Relaxed structures: Pm-3m FeCo(110) on F-43m ZnSe(110)

2 cells of FeCo(110) on 1 of ZnSe(110), with [1-10] along [1-10]; the film is strained by −0.2% and −0.2% in the plane and +0.2% along its normal. The learned potential PET-MAD placed the film on the substrate, for up to three pairs of terminations. DFT then relaxed up to 6 Å on each side of the interface, with the rest of the substrate held and the rest of the film rigid, and the same atoms of each slab alone.

The interface (12 Co, 12 Fe, 10 Se and 10 Zn atoms), relaxed in r2SCAN+rVV10:
44
Lattice="3.9914 0 0 0 5.6447 0 0 0 44.8" pbc="T T F"
Se 3.988 4.357 7.246
Zn 1.991 3.236 7.879
Zn 0.001 5.633 9.315
Se 1.995 1.408 9.416
Zn 1.997 2.833 11.415
Se 0.001 4.252 11.371
Zn 0 0 13.384
Se 1.996 1.411 13.384
Zn 1.996 2.822 15.38
Se 0 4.234 15.38
Zn 0 0 17.376
Se 1.996 1.411 17.376
Zn 1.996 2.822 19.372
Se 0 4.234 19.372
Zn 3.98 0.013 21.357
Se 1.985 1.409 21.368
Zn 1.975 2.836 23.347
Se 3.974 4.23 23.335
Se 1.974 1.486 25.433
Zn 3.937 5.207 25.542
Co 3.966 1.422 27.434
Fe 1.968 2.919 27.441
Fe 1.969 5.54 27.456
Co 3.964 4.219 27.657
Co 1.968 1.404 29.446
Fe 3.963 0.019 29.484
Fe 3.962 2.779 29.489
Co 1.967 4.223 29.505
Co 3.959 1.399 31.492
Fe 1.964 2.809 31.485
Co 3.959 4.222 31.485
Fe 1.964 5.637 31.479
Co 1.963 1.4 33.478
Fe 3.959 2.811 33.478
Co 1.963 4.222 33.478
Fe 3.959 5.633 33.478
Co 3.959 1.4 35.483
Fe 1.963 2.811 35.483
Co 3.959 4.222 35.483
Fe 1.963 5.633 35.483
Co 1.963 1.4 37.486
Fe 3.959 2.811 37.486
Co 1.963 4.222 37.486
Fe 3.959 5.633 37.486

The strained slab of Pm-3m FeCo(110) alone (12 Co and 12 Fe atoms), relaxed in r2SCAN+rVV10:
24
Lattice="3.9914 0 0 0 5.6447 0 0 0 23.04" pbc="T T F"
Fe 2.853 0.538 6.52
Fe 2.853 3.36 6.52
Co 0.858 1.949 6.613
Co 0.858 4.771 6.613
Fe 0.858 0.538 8.511
Co 2.854 1.949 8.533
Fe 0.858 3.36 8.511
Co 2.854 4.771 8.533
Fe 2.853 0.538 10.529
Co 0.857 1.949 10.533
Fe 2.853 3.36 10.529
Co 0.857 4.771 10.533
Fe 0.857 0.538 12.522
Co 2.852 1.949 12.522
Fe 0.857 3.36 12.522
Co 2.852 4.771 12.522
Fe 2.852 0.538 14.526
Co 0.857 1.949 14.526
Fe 2.852 3.36 14.526
Co 0.857 4.771 14.526
Fe 0.857 0.538 16.53
Co 2.852 1.949 16.53
Fe 0.857 3.36 16.53
Co 2.852 4.771 16.53
